Relaxed structures from a DFT study of Co(CO)3(NO) adsorbed on fluorinated α-Al2O3(0001), with 15.3 bridging F per nm²

They can include metastable forms and reference structures, such as a clean host or a free molecule. Learned potentials proposed many of the starting structures, and made any amorphous part.

A slab (Al42C3CoF42NO46), relaxed in r2SCAN+rVV10 with the first 28 atoms held:
135
Lattice="12.5758 0 0 -6.2879 10.891 0 0 0 27" pbc="T T F"
F 10.91 0.639 5
F 1.387 1.123 5.001
F 3.873 1.349 5.001
F 6.419 2.195 5.001
F 9.472 2.679 5
F -0.618 2.905 5
F 1.928 3.751 5
F 4.981 4.235 5
F 7.466 4.461 5
F -2.563 5.307 5
F 0.489 5.791 5
F 2.975 6.017 5
F 5.521 6.863 5
F -4.002 7.347 5
F -1.516 7.573 5
F 1.03 8.419 5.001
F 4.082 8.903 5
F 6.568 9.129 5
F -3.462 9.975 5
F -0.409 10.459 5
F 2.077 10.684 5
Al 5.391 1.038 5.824
Al 0.899 2.593 5.824
Al 8.984 4.149 5.824
Al 4.492 5.705 5.824
Al 0.001 7.261 5.824
Al -4.49 8.817 5.824
Al 3.594 10.373 5.824
Al 2.696 0.518 6.153
Al 10.78 2.075 6.152
Al 6.289 3.631 6.153
Al 1.797 5.187 6.152
Al -2.694 6.742 6.152
Al 5.391 8.298 6.152
Al 0.899 9.854 6.153
O 4.28 0.076 7.066
O 6.778 0.556 7.066
O 9.605 0.924 7.066
O -0.212 1.632 7.066
O 2.287 2.112 7.066
O 5.114 2.48 7.065
O 7.873 3.188 7.066
O 10.372 3.668 7.066
O 0.622 4.036 7.066
O 3.381 4.744 7.065
O 5.88 5.224 7.066
O 8.707 5.592 7.065
O -1.11 6.3 7.066
O 1.389 6.78 7.066
O 4.215 7.147 7.066
O 6.975 7.856 7.066
O -3.103 8.335 7.066
O -0.276 8.703 7.066
O 2.483 9.412 7.066
O 4.982 9.891 7.066
O -4.768 10.259 7.066
Al 0 0 7.881
Al 8.086 1.556 7.882
Al 3.594 3.112 7.878
Al -0.898 4.668 7.881
Al 7.187 6.224 7.881
Al 2.696 7.78 7.881
Al -1.796 9.335 7.882
Al 5.391 1.037 8.425
Al 0.898 2.593 8.425
Al 8.984 4.149 8.425
Al 4.493 5.706 8.425
Al 0.001 7.262 8.426
Al -4.491 8.816 8.426
Al 3.594 10.372 8.426
O 8.362 0.113 9.241
O 11.188 0.482 9.241
O 1.112 0.961 9.241
O 3.87 1.668 9.241
O 6.697 2.038 9.241
O 9.197 2.517 9.243
O -0.621 3.225 9.242
O 2.206 3.595 9.241
O 4.706 4.073 9.24
O 7.464 4.78 9.241
O -2.285 5.15 9.242
O 0.214 5.629 9.242
O 2.972 6.336 9.241
O 5.799 6.705 9.242
O 8.299 7.184 9.242
O -1.52 7.892 9.242
O 1.307 8.262 9.242
O 3.808 8.74 9.241
O 6.565 9.448 9.242
O -3.184 9.817 9.242
O -0.685 10.296 9.242
Al 2.695 0.517 10.159
Al 10.78 2.074 10.164
Al 6.291 3.631 10.158
Al 1.797 5.188 10.159
Al -2.694 6.742 10.163
Al 5.39 8.297 10.165
Al 0.899 9.854 10.165
Al 0 0 10.476
Al 8.085 1.555 10.478
Al 3.594 3.112 10.472
Al -0.897 4.667 10.477
Al 7.186 6.224 10.478
Al 2.696 7.78 10.477
Al -1.795 9.336 10.478
F 7.055 0.4 11.307
F 9.6 1.242 11.311
F -0.485 1.469 11.309
F 2.563 1.957 11.306
F 5.109 2.799 11.306
F 7.597 3.023 11.311
F -1.925 3.513 11.312
F 0.619 4.356 11.31
F 3.108 4.581 11.307
F 6.159 5.065 11.308
F 8.702 5.91 11.311
F -1.383 6.136 11.311
F 1.668 6.623 11.311
F 4.211 7.465 11.309
F 6.702 7.692 11.311
F -2.825 8.181 11.311
F -0.281 9.021 11.311
F 2.21 9.248 11.311
F 5.26 9.736 11.311
F -4.773 10.581 11.312
F -2.284 10.806 11.311
O 0.896 2.561 13.772
O 5.511 1.135 13.878
O 4.633 5.665 13.866
N 1.966 2.789 14.13
C 4.729 1.909 14.181
C 4.2 4.655 14.173
Co 3.485 3.094 14.661
C 3.674 3.137 16.432
O 3.775 3.159 17.568

A slab (Al42C3CoF42NO46), relaxed in r2SCAN+rVV10 with the first 28 atoms held:
135
Lattice="12.5758 0 0 -6.2879 10.891 0 0 0 27" pbc="T T F"
F 10.91 0.639 5
F 1.387 1.123 5.001
F 3.873 1.349 5.001
F 6.419 2.195 5.001
F 9.472 2.679 5
F -0.618 2.905 5
F 1.928 3.751 5
F 4.981 4.235 5
F 7.466 4.461 5
F -2.563 5.307 5
F 0.489 5.791 5
F 2.975 6.017 5
F 5.521 6.863 5
F -4.002 7.347 5
F -1.516 7.573 5
F 1.03 8.419 5.001
F 4.082 8.903 5
F 6.568 9.129 5
F -3.462 9.975 5
F -0.409 10.459 5
F 2.077 10.684 5
Al 5.391 1.038 5.824
Al 0.899 2.593 5.824
Al 8.984 4.149 5.824
Al 4.492 5.705 5.824
Al 0.001 7.261 5.824
Al -4.49 8.817 5.824
Al 3.594 10.373 5.824
Al 2.696 0.519 6.153
Al 10.78 2.075 6.152
Al 6.289 3.631 6.153
Al 1.797 5.186 6.152
Al -2.694 6.742 6.152
Al 5.39 8.298 6.152
Al 0.899 9.854 6.153
O 4.28 0.076 7.066
O 6.778 0.556 7.066
O 9.605 0.924 7.066
O -0.212 1.632 7.065
O 2.287 2.112 7.066
O 5.113 2.48 7.066
O 7.873 3.188 7.066
O 10.371 3.668 7.066
O 0.622 4.036 7.066
O 3.381 4.744 7.066
O 5.88 5.224 7.066
O 8.706 5.592 7.066
O -1.11 6.3 7.066
O 1.388 6.779 7.065
O 4.215 7.147 7.065
O 6.975 7.856 7.066
O -3.103 8.336 7.066
O -0.277 8.704 7.066
O 2.483 9.412 7.066
O 4.981 9.891 7.065
O -4.768 10.259 7.066
Al 0.001 0 7.879
Al 8.085 1.556 7.882
Al 3.594 3.112 7.881
Al -0.898 4.668 7.881
Al 7.186 6.224 7.881
Al 2.695 7.779 7.881
Al -1.796 9.335 7.882
Al 5.391 1.037 8.426
Al 0.899 2.594 8.425
Al 8.983 4.15 8.426
Al 4.491 5.704 8.425
Al 0 7.261 8.426
Al -4.49 8.816 8.425
Al 3.593 10.373 8.425
O 8.362 0.114 9.242
O 11.188 0.483 9.24
O 1.113 0.961 9.241
O 3.87 1.669 9.242
O 6.697 2.039 9.242
O 9.197 2.518 9.241
O -0.621 3.225 9.24
O 2.206 3.594 9.242
O 4.705 4.073 9.242
O 7.463 4.781 9.242
O -2.286 5.15 9.242
O 0.214 5.629 9.241
O 2.972 6.336 9.242
O 5.798 6.705 9.24
O 8.298 7.185 9.242
O -1.52 7.892 9.242
O 1.307 8.262 9.241
O 3.807 8.74 9.241
O 6.565 9.448 9.241
O -3.184 9.818 9.242
O -0.685 10.296 9.243
Al 2.697 0.519 10.16
Al 10.779 2.077 10.158
Al 6.289 3.631 10.164
Al 1.797 5.187 10.163
Al -2.695 6.743 10.165
Al 5.389 8.296 10.159
Al 0.899 9.854 10.165
Al 0.001 0 10.473
Al 8.085 1.555 10.478
Al 3.593 3.112 10.477
Al -0.898 4.669 10.476
Al 7.187 6.224 10.478
Al 2.694 7.78 10.477
Al -1.796 9.335 10.478
F 7.056 0.402 11.311
F 9.603 1.245 11.309
F -0.484 1.472 11.305
F 2.565 1.955 11.311
F 5.108 2.798 11.311
F 7.6 3.025 11.311
F -1.923 3.512 11.312
F 0.617 4.355 11.308
F 3.107 4.58 11.312
F 6.157 5.069 11.311
F 8.701 5.91 11.311
F -1.383 6.137 11.311
F 1.666 6.624 11.311
F 4.21 7.468 11.311
F 6.698 7.694 11.307
F -2.826 8.181 11.31
F -0.282 9.021 11.311
F 2.209 9.248 11.307
F 5.259 9.736 11.308
F -4.773 10.579 11.31
F -2.284 10.803 11.312
O 0.838 2.652 13.774
O 3.481 10.367 13.84
O -4.781 8.74 13.908
N 0.46 1.627 14.136
C -5.418 9.64 14.203
C 4.545 10.63 14.158
Co -0.091 0.179 14.666
C 12.378 0.008 16.437
O 6.024 10.812 17.572

A slab (Al42C3CoF42NO46), relaxed in r2SCAN+rVV10 with the first 28 atoms held:
135
Lattice="12.5758 0 0 -6.2879 10.891 0 0 0 27" pbc="T T F"
F 10.91 0.639 5
F 1.387 1.123 5.001
F 3.873 1.349 5.001
F 6.419 2.195 5.001
F 9.472 2.679 5
F -0.618 2.905 5
F 1.928 3.751 5
F 4.981 4.235 5
F 7.466 4.461 5
F -2.563 5.307 5
F 0.489 5.791 5
F 2.975 6.017 5
F 5.521 6.863 5
F -4.002 7.347 5
F -1.516 7.573 5
F 1.03 8.419 5.001
F 4.082 8.903 5
F 6.568 9.129 5
F -3.462 9.975 5
F -0.409 10.459 5
F 2.077 10.684 5
Al 5.391 1.038 5.824
Al 0.899 2.593 5.824
Al 8.984 4.149 5.824
Al 4.492 5.705 5.824
Al 0.001 7.261 5.824
Al -4.49 8.817 5.824
Al 3.594 10.373 5.824
Al 2.696 0.519 6.153
Al 10.78 2.075 6.152
Al 6.289 3.631 6.153
Al 1.797 5.186 6.152
Al -2.694 6.742 6.152
Al 5.391 8.298 6.152
Al 0.899 9.854 6.152
O 4.28 0.076 7.066
O 6.779 0.556 7.066
O 9.605 0.924 7.066
O -0.212 1.632 7.066
O 2.287 2.112 7.066
O 5.114 2.48 7.066
O 7.873 3.188 7.066
O 10.371 3.668 7.065
O 0.622 4.036 7.066
O 3.381 4.744 7.066
O 5.88 5.224 7.066
O 8.706 5.592 7.066
O -1.11 6.3 7.066
O 1.389 6.78 7.066
O 4.215 7.147 7.066
O 6.975 7.856 7.066
O -3.103 8.335 7.065
O -0.276 8.704 7.066
O 2.483 9.412 7.066
O 4.982 9.891 7.066
O -4.768 10.259 7.066
Al 0.001 0 7.881
Al 8.085 1.556 7.881
Al 3.594 3.112 7.882
Al -0.897 4.668 7.88
Al 7.187 6.224 7.881
Al 2.696 7.779 7.881
Al -1.796 9.335 7.88
Al 5.391 1.038 8.426
Al 0.899 2.593 8.425
Al 8.983 4.149 8.425
Al 4.492 5.705 8.426
Al 0.001 7.261 8.425
Al -4.491 8.816 8.425
Al 3.594 10.372 8.426
O 8.362 0.112 9.242
O 11.188 0.482 9.242
O 1.111 0.961 9.24
O 3.87 1.669 9.242
O 6.699 2.038 9.241
O 9.198 2.517 9.241
O -0.621 3.225 9.241
O 2.206 3.594 9.242
O 4.705 4.073 9.242
O 7.463 4.78 9.242
O -2.286 5.15 9.241
O 0.214 5.628 9.241
O 2.972 6.336 9.241
O 5.799 6.705 9.242
O 8.298 7.185 9.241
O -1.52 7.893 9.24
O 1.307 8.261 9.242
O 3.807 8.739 9.241
O 6.565 9.447 9.241
O -3.184 9.818 9.24
O -0.684 10.297 9.242
Al 2.695 0.518 10.158
Al 10.78 2.075 10.159
Al 6.29 3.63 10.163
Al 1.798 5.186 10.16
Al -2.695 6.744 10.162
Al 5.39 8.297 10.163
Al 0.899 9.854 10.164
Al 8.086 1.556 10.476
Al 3.596 3.111 10.479
Al -0.899 4.67 10.475
Al 7.187 6.223 10.477
Al 2.695 7.779 10.476
Al -1.796 9.336 10.476
Al 6.288 10.888 10.478
F 7.058 0.401 11.312
F 9.602 1.244 11.311
F -0.482 1.472 11.307
F 2.559 1.956 11.307
F 5.112 2.794 11.306
F 7.602 3.025 11.31
F -1.925 3.512 11.311
F 0.616 4.353 11.311
F 3.105 4.58 11.311
F 6.158 5.068 11.311
F 8.703 5.911 11.31
F -1.381 6.142 11.304
F 1.666 6.623 11.311
F 4.209 7.463 11.31
F 6.701 7.692 11.31
F -2.826 8.182 11.309
F -0.282 9.023 11.311
F 2.209 9.247 11.311
F 5.254 9.735 11.306
F -4.77 10.577 11.307
F -2.283 10.806 11.309
O 0.078 0.017 13.929
O 3.543 3.037 13.936
O -0.96 4.74 13.888
C 0.358 1.072 14.262
C 2.458 2.904 14.267
N -0.254 3.906 14.252
Co 0.759 2.731 14.773
C 0.899 2.557 16.541
O 0.973 2.463 17.675

A slab (Al42C3CoF42NO46), relaxed in r2SCAN+rVV10 with the first 28 atoms held:
135
Lattice="12.5758 0 0 -6.2879 10.891 0 0 0 27" pbc="T T F"
F 10.91 0.639 5
F 1.387 1.123 5.001
F 3.873 1.349 5.001
F 6.419 2.195 5.001
F 9.472 2.679 5
F -0.618 2.905 5
F 1.928 3.751 5
F 4.981 4.235 5
F 7.466 4.461 5
F -2.563 5.307 5
F 0.489 5.791 5
F 2.975 6.017 5
F 5.521 6.863 5
F -4.002 7.347 5
F -1.516 7.573 5
F 1.03 8.419 5.001
F 4.082 8.903 5
F 6.568 9.129 5
F -3.462 9.975 5
F -0.409 10.459 5
F 2.077 10.684 5
Al 5.391 1.038 5.824
Al 0.899 2.593 5.824
Al 8.984 4.149 5.824
Al 4.492 5.705 5.824
Al 0.001 7.261 5.824
Al -4.49 8.817 5.824
Al 3.594 10.373 5.824
Al 2.696 0.519 6.153
Al 10.78 2.075 6.152
Al 6.289 3.631 6.153
Al 1.797 5.186 6.152
Al -2.693 6.742 6.152
Al 5.39 8.299 6.152
Al 0.899 9.854 6.153
O 4.28 0.076 7.066
O 6.778 0.556 7.066
O 9.605 0.924 7.066
O -0.212 1.632 7.066
O 2.287 2.112 7.066
O 5.113 2.48 7.066
O 7.873 3.188 7.066
O 10.371 3.668 7.066
O 0.622 4.036 7.065
O 3.382 4.744 7.066
O 5.88 5.224 7.065
O 8.707 5.591 7.065
O -1.109 6.3 7.066
O 1.389 6.78 7.066
O 4.215 7.148 7.066
O 6.975 7.856 7.065
O -3.102 8.336 7.066
O -0.276 8.703 7.066
O 2.483 9.412 7.066
O 4.982 9.892 7.066
O -4.767 10.259 7.066
Al 0.001 0.001 7.881
Al 8.085 1.556 7.882
Al 3.594 3.112 7.881
Al -0.897 4.667 7.881
Al 7.187 6.224 7.878
Al 2.696 7.78 7.881
Al -1.795 9.335 7.882
Al 5.39 1.037 8.426
Al 0.899 2.593 8.426
Al 8.984 4.149 8.425
Al 4.492 5.705 8.425
Al 0.002 7.261 8.425
Al -4.49 8.818 8.425
Al 3.594 10.373 8.426
O 8.362 0.113 9.242
O 11.189 0.482 9.242
O 1.113 0.961 9.241
O 3.87 1.669 9.243
O 6.697 2.038 9.242
O 9.196 2.517 9.242
O -0.621 3.224 9.241
O 2.206 3.594 9.241
O 4.706 4.073 9.241
O 7.463 4.78 9.24
O -2.285 5.15 9.24
O 0.214 5.629 9.242
O 2.972 6.336 9.242
O 5.799 6.706 9.241
O 8.299 7.185 9.24
O -1.518 7.892 9.241
O 1.308 8.262 9.242
O 3.807 8.741 9.242
O 6.565 9.448 9.241
O -3.183 9.817 9.242
O -0.684 10.296 9.242
Al 2.696 0.518 10.165
Al 10.78 2.075 10.164
Al 6.288 3.629 10.159
Al 1.797 5.186 10.163
Al -2.692 6.742 10.158
Al 5.39 8.3 10.159
Al 0.899 9.854 10.164
Al 0.002 0.001 10.477
Al 8.086 1.557 10.478
Al 3.593 3.112 10.476
Al -0.898 4.667 10.478
Al 7.187 6.224 10.471
Al 2.696 7.779 10.477
Al -1.796 9.336 10.478
F 7.056 0.402 11.311
F 9.6 1.242 11.311
F -0.484 1.469 11.311
F 2.565 1.957 11.311
F 5.108 2.802 11.312
F 7.597 3.026 11.311
F -1.927 3.512 11.307
F 0.618 4.354 11.311
F 3.108 4.581 11.309
F 6.157 5.069 11.306
F 8.702 5.91 11.306
F -1.385 6.135 11.311
F 1.668 6.625 11.312
F 4.213 7.467 11.311
F 6.701 7.693 11.307
F -2.824 8.177 11.308
F -0.281 9.021 11.311
F 2.21 9.248 11.311
F 5.262 9.735 11.311
F -4.772 10.577 11.309
F -2.281 10.804 11.311
O 4.51 5.653 13.777
O 9.13 4.257 13.877
O -4.345 8.782 13.865
N 5.578 5.89 14.133
C 8.344 5.027 14.181
C 7.802 7.77 14.172
Co 7.095 6.206 14.662
C 7.288 6.253 16.433
O 7.392 6.28 17.568
